Relaxed crystal structures

MgTaN2 (I41/amd), relaxed in r2SCAN:
{"group": "I4_1/amd", "origin": 1, "cell": {"a": 4.287, "c": 8.845}, "sites": [["Ta", "4a", 0, 0, 0], ["Mg", "4b", 0, 0, 0.5], ["N", "8e", 0, 0, 0.2514]]}

KSr3Ta4O12 (Im-3), relaxed in r2SCAN:
{"group": "Im-3", "cell": {"a": 8.039}, "sites": [["K", "2a", 0, 0, 0], ["Sr", "6b", 0, 0.5, 0.5], ["Ta", "8c", 0.25, 0.25, 0.25], ["O", "24g", 0, 0.2457, 0.2609]]}

KTaO2F (P3121), relaxed in r2SCAN:
{"group": "P3_121", "cell": {"a": 5.764, "c": 7.032}, "sites": [["Ta", "3a", 0.3707, 0, "1/3"], ["K", "3b", 0.331, 0, "5/6"], ["F", "3b", 0.8356, 0, "5/6"], ["O", "6c", 0.6752, 0.1724, 0.502]]}

NaSr2Ta3O9 (P-3c1), relaxed in r2SCAN:
{"group": "P-3c1", "cell": {"a": 5.654, "c": 13.832}, "sites": [["Na", "2a", 0, 0, 0.25], ["Sr", "4d", "1/3", "2/3", 0.9139], ["Ta", "2b", 0, 0, 0], ["Ta", "4d", "1/3", "2/3", 0.6679], ["O", "6f", 0.5335, 0, 0.25], ["O", "12g", 0.861, 0.6634, 0.9183]]}

NaSr3Ta4O12 (Im-3), relaxed in r2SCAN:
{"group": "Im-3", "cell": {"a": 8.019}, "sites": [["Na", "2a", 0, 0, 0], ["Sr", "6b", 0, 0.5, 0.5], ["Ta", "8c", 0.25, 0.25, 0.25], ["O", "24g", 0, 0.2427, 0.2616]]}

KSr3Ta4O12 (P4/mmm), relaxed in r2SCAN:
{"group": "P4/mmm", "cell": {"a": 5.69, "c": 8.031}, "sites": [["K", "1a", 0, 0, 0], ["Sr", "1b", 0, 0, 0.5], ["Sr", "1c", 0.5, 0.5, 0], ["Sr", "1d", 0.5, 0.5, 0.5], ["Ta", "4i", 0, 0.5, 0.249], ["O", "2e", 0, 0.5, 0.5], ["O", "2f", 0, 0.5, 0], ["O", "8r", 0.2534, 0.2534, 0.2549]]}

KSr3Ta4O12 (P-6m2), relaxed in r2SCAN:
{"group": "P-6m2", "cell": {"a": 5.828, "c": 9.43}, "sites": [["K", "1c", "1/3", "2/3", 0], ["Sr", "1f", "2/3", "1/3", 0.5], ["Sr", "2g", 0, 0, 0.2089], ["Ta", "2i", "2/3", "1/3", 0.1322], ["Ta", "2h", "1/3", "2/3", 0.3629], ["O", "3j", 0.8302, 0.1698, 0], ["O", "3k", 0.1762, 0.8238, 0.5], ["O", "6n", 0.5016, 0.4984, 0.2523]]}
